Relaxed crystal structures

Rb2TiP2 (Ibam), relaxed in optB86b-vdW:
{"group": "Ibam", "cell": {"a": 7.237, "b": 13.42, "c": 6.391}, "sites": [["Rb", "8j", 0.146, 0.3474, 0], ["Ti", "4a", 0, 0, 0.25], ["P", "8j", 0.1727, 0.0945, 0]]}

Na2TiP2 (Ibam), relaxed in optB86b-vdW:
{"group": "Ibam", "cell": {"a": 6.582, "b": 11.558, "c": 6.182}, "sites": [["Na", "8j", 0.1437, 0.3494, 0], ["Ti", "4a", 0, 0, 0.25], ["P", "8j", 0.2073, 0.102, 0]]}

TiPtSn (F-43m), relaxed in optB86b-vdW:
{"group": "F-43m", "cell": {"a": 6.188}, "sites": [["Ti", "4a", 0, 0, 0], ["Pt", "4c", 0.25, 0.25, 0.25], ["Sn", "4b", 0.5, 0.5, 0.5]]}

TiGeO3 (R-3), relaxed in optB86b-vdW:
{"group": "R-3", "cell": {"a": 5.004, "c": 19.408}, "sites": [["Ti", "6c", 0, 0, 0.1623], ["Ge", "6c", 0, 0, 0.3944], ["O", "18f", -0.0005, 0.3419, 0.555]]}

CdTiO3 (R-3), relaxed in optB86b-vdW:
{"group": "R-3", "cell": {"a": 5.262, "c": 14.865}, "sites": [["Cd", "6c", 0, 0, 0.1361], ["Ti", "6c", 0, 0, 0.3506], ["O", "18f", 0.0114, 0.3898, 0.9258]]}
